Relaxed structures: P63/mmc AuSn(10-11) on Pm-3m Ti3InN(100)

3 cells of AuSn(10-11) on 5 of Ti3InN(100), with [01-1-1] along [012]; the film is strained by +1.6% and −1.8% in the plane and +0.3% along its normal. The learned potential PET-MAD placed the film on the substrate, for up to three pairs of terminations. DFT then relaxed up to 6 Å on each side of the interface, with the rest of the substrate held and the rest of the film rigid, and the same atoms of each slab alone.

The interface (24 Au, 15 In, 15 N, 24 Sn and 45 Ti atoms), relaxed in r2SCAN+rVV10:
123
Lattice="4.1785 8.3571 0 -8.3571 4.1785 0 0 0 38.4" pbc="T T F"
In -4.18 4.176 7.59
In -0.001 4.176 7.59
In -4.18 8.355 7.59
In -0.001 8.355 7.59
In 4.177 8.355 7.59
Ti -2.09 2.089 7.779
Ti -6.269 6.268 7.779
Ti -2.09 6.268 7.779
Ti 2.088 6.268 7.779
Ti -2.09 10.447 7.779
Ti -0.004 2.088 9.708
Ti -6.266 4.18 9.711
Ti -2.088 4.18 9.711
Ti 2.091 4.18 9.711
Ti -4.183 6.267 9.708
Ti -0.005 6.267 9.708
Ti -2.088 8.359 9.711
Ti 2.091 8.359 9.711
Ti -4.183 10.445 9.708
Ti -0.005 10.445 9.708
N -2.092 2.091 9.831
N -6.271 6.269 9.831
N -2.092 6.269 9.831
N 2.086 6.269 9.831
N -2.092 10.448 9.831
In 0.001 0.003 11.857
Ti -2.086 2.092 11.868
In -4.178 4.181 11.857
In 0.001 4.181 11.857
Ti -6.265 6.27 11.868
Ti -2.086 6.27 11.868
Ti 2.092 6.27 11.868
In -4.178 8.36 11.857
In 0.001 8.36 11.857
Ti -2.086 10.449 11.868
N -6.272 6.274 13.943
N -2.094 6.277 13.917
Ti -0.002 6.285 13.946
N 2.094 6.273 13.907
N -2.084 10.455 13.944
Ti -4.173 2.114 13.959
N -2.087 2.099 13.951
Ti -0.004 2.076 13.964
Ti -6.255 4.186 13.966
Ti -2.086 4.182 13.962
Ti 2.073 4.181 13.976
Ti -4.182 6.271 13.976
Ti -2.084 8.369 13.964
Ti 2.077 8.372 13.952
Ti -4.172 10.468 13.985
Ti -6.306 6.209 16.042
Ti -2.065 6.297 15.991
Ti 2.03 6.315 15.964
Ti -2.024 10.517 16.043
In -0.01 0.01 16.099
Ti -2.107 2.104 16.06
In -4.161 4.204 16.119
In -0.011 4.173 16.077
In -4.186 8.374 16.06
In -0.009 8.403 16.094
N 2.052 6.255 18.001
N -2.092 6.36 18.026
N -2.068 2.114 18.143
N -6.296 6.242 18.121
N -2.055 10.512 18.107
Ti 2.011 4.164 18.187
Ti -4.188 6.359 18.233
Ti -4.207 10.418 18.152
Ti -2.01 4.258 18.28
Ti -0.021 6.338 18.289
Ti 2.048 8.337 18.289
Ti -2.094 8.445 18.284
Ti -0.014 2.05 18.376
Ti -4.118 2.149 18.435
Ti -6.24 4.181 18.453
Au 0.118 4.273 20.044
Au -3.97 4.423 19.988
Au 4.031 8.114 20.003
Au -4.384 8.452 19.961
Au -0.019 8.316 20.088
Sn 1.959 6.432 21.11
Sn -1.834 5.92 21.156
Sn -2.314 9.618 21.221
Sn 0.105 1.955 21.518
Sn -3.52 2.227 21.608
Au -6.079 3.891 21.574
Sn -5.313 6.582 21.672
Au -1.439 3.679 22.911
Au -2.863 7.686 23.032
Au -4.252 12.026 23.02
Au 1.749 6.824 23.953
Sn -0.502 8.428 24.194
Sn -6.028 4.24 24.34
Sn 0.847 4.255 24.263
Au -3.643 2.719 24.437
Au -5.071 6.953 24.493
Sn -4.082 9.677 24.685
Sn -1.316 1.189 24.77
Sn -2.67 5.4 24.75
Au -7.198 6.193 26.038
Au -0.234 6.193 26.038
Au -1.627 10.371 26.038
Sn -3.478 2.78 27.45
Sn -4.871 6.958 27.45
Sn 2.094 6.958 27.45
Au -1.06 1.269 27.609
Au -2.453 5.447 27.609
Au -3.846 9.626 27.609
Sn -7.014 3.931 27.775
Sn -0.05 3.931 27.775
Sn -1.443 8.109 27.775
Au -4.687 4.696 29.208
Au 2.277 4.696 29.208
Au 0.884 8.875 29.208
Sn -0.956 1.279 30.545
Sn -2.348 5.457 30.545
Sn -3.741 9.636 30.545
Au -7.125 3.867 30.589
Au -0.161 3.867 30.589
Au -1.554 8.046 30.589
Sn -4.663 2.38 30.9
Sn -6.056 6.558 30.9
Sn 0.908 6.558 30.9

The strained slab of P63/mmc AuSn(10-11) alone (24 Au and 24 Sn atoms), relaxed in r2SCAN+rVV10:
48
Lattice="4.1785 8.3571 0 -8.3571 4.1785 0 0 0 24" pbc="T T F"
Au -3.867 5.033 6.673
Au -5.259 9.212 6.673
Au 1.705 9.212 6.674
Sn -0.093 1.648 7.395
Sn -1.486 5.827 7.395
Sn -2.879 10.006 7.395
Au -6.229 4.246 7.861
Au 0.735 4.245 7.861
Au -0.658 8.424 7.861
Sn -3.887 2.705 8.04
Sn -5.28 6.883 8.04
Sn 1.684 6.883 8.04
Au -1.489 3.506 9.309
Au -2.882 7.684 9.309
Au -4.275 11.863 9.309
Sn -6.098 4.292 10.731
Sn 0.866 4.292 10.731
Sn -0.527 8.47 10.731
Au -3.669 2.779 10.905
Au -5.062 6.958 10.905
Au 1.903 6.958 10.905
Sn -1.231 1.27 11.053
Sn -2.624 5.448 11.054
Sn -4.017 9.627 11.053
Au -7.253 6.23 12.47
Au -0.289 6.23 12.47
Au -1.681 10.409 12.47
Sn -3.532 2.817 13.882
Sn -4.925 6.996 13.882
Sn 2.039 6.996 13.882
Au -1.114 1.306 14.041
Au -2.507 5.485 14.041
Au -3.9 9.663 14.041
Sn -7.068 3.968 14.207
Sn -0.104 3.968 14.207
Sn -1.497 8.147 14.207
Au -4.742 4.734 15.64
Au 2.223 4.734 15.64
Au 0.83 8.912 15.64
Sn -1.01 1.316 16.977
Au -7.18 3.905 17.021
Au -0.215 3.905 17.021
Sn -2.403 5.495 16.977
Au -1.608 8.083 17.021
Sn -3.796 9.674 16.977
Sn -4.718 2.417 17.332
Sn -6.111 6.596 17.332
Sn 0.854 6.596 17.332

The interface (24 Au, 15 In, 15 N, 24 Sn and 45 Ti atoms), relaxed in r2SCAN+rVV10:
123
Lattice="4.1785 8.3571 0 -8.3571 4.1785 0 0 0 38.4" pbc="T T F"
In -4.18 4.176 7.389
In -0.001 4.176 7.389
In -4.18 8.355 7.389
In -0.001 8.355 7.389
In 4.177 8.355 7.389
Ti -2.09 2.089 7.577
Ti -6.269 6.268 7.577
Ti -2.09 6.268 7.577
Ti 2.088 6.268 7.577
Ti -2.09 10.447 7.577
Ti -0.004 2.088 9.506
Ti -6.266 4.18 9.51
Ti -2.088 4.18 9.51
Ti 2.091 4.18 9.51
Ti -4.183 6.267 9.506
Ti -0.005 6.267 9.506
Ti -2.088 8.359 9.51
Ti 2.091 8.359 9.51
Ti -4.183 10.445 9.506
Ti -0.005 10.445 9.506
N -2.092 2.091 9.63
N -6.271 6.269 9.63
N -2.092 6.269 9.63
N 2.086 6.269 9.63
N -2.092 10.448 9.63
In 0.001 0.003 11.656
Ti -2.086 2.092 11.667
In -4.178 4.181 11.656
In 0.001 4.181 11.656
Ti -6.265 6.27 11.667
Ti -2.086 6.27 11.667
Ti 2.092 6.27 11.667
In -4.178 8.36 11.656
In 0.001 8.36 11.656
Ti -2.086 10.449 11.667
N -2.086 2.099 13.724
N -6.27 6.273 13.733
N -2.085 6.279 13.714
N 2.087 6.275 13.739
N -2.085 10.453 13.743
Ti -4.175 2.096 13.765
Ti 0.005 2.1 13.769
Ti -6.265 4.184 13.764
Ti -2.093 4.188 13.77
Ti -4.18 6.279 13.76
Ti 0.004 6.28 13.784
Ti -6.254 8.365 13.767
Ti -2.096 8.371 13.768
Ti 2.104 8.364 13.772
Ti -4.175 10.462 13.765
Ti -2.092 2.097 15.814
Ti -6.245 6.292 15.829
Ti -2.113 6.299 15.795
Ti 2.137 6.281 15.842
In -8.342 4.201 15.902
In -4.188 4.182 15.894
In 0.015 4.202 15.891
In -4.178 8.383 15.902
In -0.001 8.377 15.895
Ti -2.099 10.481 15.852
N -2.082 6.291 17.833
N -2.109 2.116 17.853
N -6.274 6.302 17.891
N 2.095 6.276 17.924
N -2.084 10.454 17.923
Ti -2.074 4.208 18.048
Ti 0.001 2.145 18.082
Ti -6.263 4.192 18.146
Ti -4.18 6.263 18.075
Ti 0.011 6.314 18.059
Ti -2.076 8.367 18.113
Ti 2.09 8.386 18.076
Ti -4.2 10.473 18.136
Ti -4.184 2.096 18.166
Ti 2.077 4.202 18.172
Au -0.039 0.081 19.769
Au -4.074 4.233 19.814
Au -4.136 8.334 19.774
Sn -0.109 4.28 20.049
Sn 0.05 8.295 20.05
Sn -1.728 1.889 21.042
Sn -2.699 6.312 21.005
Sn -6.216 5.256 21.167
Sn -3.29 10.466 21.185
Au -6.277 8.045 21.526
Au -0.502 10.492 21.513
Au 0.18 6.419 21.976
Sn 2.268 7.543 23.441
Sn -3.286 3.441 23.546
Sn -4.577 7.652 23.594
Au -0.809 1.839 23.715
Au -2.11 6.11 23.731
Sn 0.278 4.356 23.83
Sn -1.103 8.806 23.752
Au -3.516 10.309 23.865
Sn -6.817 4.583 23.951
Au -4.459 5.377 25.295
Au 2.505 5.377 25.295
Au 1.112 9.555 25.295
Sn -0.714 1.978 26.642
Sn -2.107 6.157 26.642
Sn -3.5 10.335 26.642
Au -6.661 4.643 26.857
Au 0.304 4.643 26.857
Au -1.089 8.822 26.857
Sn -4.272 3.118 27.028
Sn -5.665 7.296 27.028
Sn 1.3 7.296 27.028
Au -1.931 3.893 28.386
Au -3.324 8.072 28.386
Au 3.641 8.072 28.386
Sn -6.478 4.686 29.696
Sn 0.486 4.686 29.696
Sn -0.907 8.864 29.696
Au -4.118 3.153 29.95
Au -5.511 7.332 29.95
Au 1.454 7.332 29.95
Sn -1.869 1.586 30.245
Sn -3.262 5.765 30.245
Sn -4.655 9.943 30.245
Au 0.471 2.357 31.122
Au -0.922 6.536 31.122
Au -2.315 10.714 31.122

The strained slab of P63/mmc AuSn(10-11) alone (24 Au and 24 Sn atoms), relaxed in r2SCAN+rVV10:
48
Lattice="4.1785 8.3571 0 -8.3571 4.1785 0 0 0 24" pbc="T T F"
Sn -5.646 4.986 6.579
Sn 1.318 4.987 6.58
Sn -0.076 9.166 6.579
Sn -1.017 1.851 7.042
Au -3.18 3.451 7.021
Sn -2.41 6.03 7.042
Au -4.572 7.63 7.021
Au 2.393 7.628 7.021
Sn -3.801 10.208 7.039
Au 1.312 2.682 8.264
Au -0.081 6.862 8.265
Au -1.474 11.04 8.267
Sn -3.361 3.474 9.785
Sn -4.755 7.652 9.785
Sn 2.209 7.652 9.785
Au -0.893 1.956 9.924
Au -2.286 6.134 9.924
Au -3.68 10.312 9.922
Sn -6.791 4.628 10.053
Sn 0.174 4.629 10.052
Sn -1.22 8.807 10.054
Au -4.484 5.437 11.519
Au 2.48 5.437 11.519
Au 1.087 9.615 11.519
Sn -0.739 2.038 12.866
Sn -2.132 6.217 12.866
Sn -3.525 10.395 12.866
Au -6.686 4.703 13.081
Au 0.279 4.703 13.081
Au -1.114 8.882 13.081
Sn -4.297 3.178 13.252
Sn -5.69 7.356 13.252
Sn 1.274 7.356 13.252
Au -1.956 3.953 14.611
Au -3.349 8.131 14.611
Au 3.615 8.131 14.611
Sn -6.504 4.745 15.92
Sn 0.461 4.745 15.92
Sn -0.932 8.924 15.92
Au -4.143 3.213 16.174
Au -5.536 7.391 16.174
Au 1.428 7.391 16.174
Sn -1.894 1.646 16.47
Sn -3.287 5.824 16.47
Sn -4.68 10.003 16.47
Au 0.446 2.417 17.347
Au -0.947 6.595 17.347
Au -2.34 10.774 17.347

The interface (24 Au, 15 In, 15 N, 24 Sn and 45 Ti atoms), relaxed in r2SCAN+rVV10:
123
Lattice="4.1785 8.3571 0 -8.3571 4.1785 0 0 0 38.4" pbc="T T F"
N -2.089 2.086 7.619
N -6.268 6.265 7.619
N -2.089 6.265 7.619
N 2.089 6.265 7.619
N -2.089 10.444 7.619
Ti -0.004 2.089 7.872
Ti -6.272 4.175 7.873
Ti -2.093 4.175 7.873
Ti 2.086 4.175 7.873
Ti -4.182 6.267 7.872
Ti -0.004 6.267 7.872
Ti -2.093 8.354 7.873
Ti 2.086 8.354 7.873
Ti -4.182 10.446 7.872
Ti -0.004 10.446 7.872
Ti -2.092 2.091 9.847
Ti -6.271 6.269 9.847
Ti -2.092 6.269 9.847
Ti 2.086 6.269 9.847
Ti -2.092 10.448 9.847
In -0.003 0.002 9.861
In -4.181 4.18 9.861
In -0.003 4.18 9.861
In -4.181 8.359 9.861
In -0.003 8.359 9.861
Ti -0.008 2.086 11.927
Ti -6.268 4.182 11.928
Ti -2.09 4.182 11.928
Ti 2.089 4.182 11.928
Ti -4.186 6.265 11.927
Ti -0.008 6.265 11.927
Ti -2.09 8.36 11.928
Ti 2.089 8.36 11.928
Ti -4.186 10.443 11.927
Ti -0.008 10.443 11.927
N -2.095 2.092 11.953
N -6.273 6.27 11.953
N -2.095 6.27 11.953
N 2.084 6.27 11.953
N -2.095 10.449 11.953
Ti -2.083 2.077 14.048
In -4.17 4.17 14.02
In -0.009 4.173 14.019
Ti -6.28 6.263 14.008
Ti -2.089 6.265 14.018
Ti 2.086 6.276 14.034
In -4.183 8.359 14.019
In 0.004 8.361 14.022
In 4.168 8.351 14.021
Ti -2.086 10.445 14.025
Ti -0.02 2.062 16.104
Ti -6.255 4.162 16.072
Ti -2.087 4.163 16.113
Ti 2.065 4.19 16.09
N -6.281 6.267 16.069
Ti -4.189 6.274 16.083
N -2.1 6.266 16.095
Ti -0.008 6.276 16.076
N 2.092 6.265 16.138
Ti -2.087 8.36 16.098
Ti -4.165 10.448 16.087
N -2.078 10.441 16.128
Ti 0.005 10.426 16.121
N -2.104 2.069 16.172
Ti 2.084 8.342 16.157
In -4.101 4.198 18.148
Ti -6.16 6.303 18.106
Ti -2.211 6.308 18.14
In -0.017 4.185 18.156
Ti 2.011 6.246 18.204
In -4.218 8.354 18.156
In -0.006 8.353 18.222
Ti -2.015 10.355 18.21
In -4.181 12.464 18.178
Ti -2.139 2.064 18.272
Au 0.226 2.114 19.919
Au -6.096 4.216 20.003
Au -0.346 6.235 20.011
Au -4.132 10.266 20.097
Sn -4.187 2.28 20.618
Sn -5.432 7.026 20.915
Sn -2.124 8.415 21.009
Au -2.964 5.73 21.164
Sn 1.866 6.781 21.38
Au -1.81 1.398 21.541
Sn -0.764 4.031 21.676
Sn -3.752 12.318 21.93
Au -5.018 4.428 22.673
Au 0.186 8.655 22.793
Au 1.858 4.458 22.859
Sn -2.914 5.341 24.168
Sn -4.244 9.541 24.22
Sn -1.581 1.201 24.321
Au -1.89 7.941 24.375
Au -0.425 3.834 24.5
Au -7.339 3.851 24.569
Sn -6.369 6.442 24.624
Sn 0.581 6.471 24.618
Sn -0.844 10.643 24.625
Au -2.689 3.141 26.003
Au -4.082 7.32 26.003
Au 2.883 7.32 26.003
Sn -7.325 3.907 27.414
Sn -0.361 3.907 27.414
Sn -1.754 8.085 27.414
Au -6.3 6.574 27.574
Au 0.664 6.575 27.574
Au -0.729 10.753 27.574
Sn -3.897 5.058 27.739
Sn -5.29 9.237 27.739
Sn 1.674 9.237 27.739
Au -0.177 1.645 29.172
Au -1.57 5.824 29.172
Au -2.963 10.002 29.172
Sn -4.803 2.406 30.51
Sn -6.196 6.585 30.51
Sn 0.768 6.585 30.51
Au -4.009 4.995 30.554
Au -5.401 9.173 30.554
Au 1.563 9.173 30.554
Sn -1.546 3.507 30.864
Sn -2.939 7.686 30.864
Sn -4.332 11.864 30.864
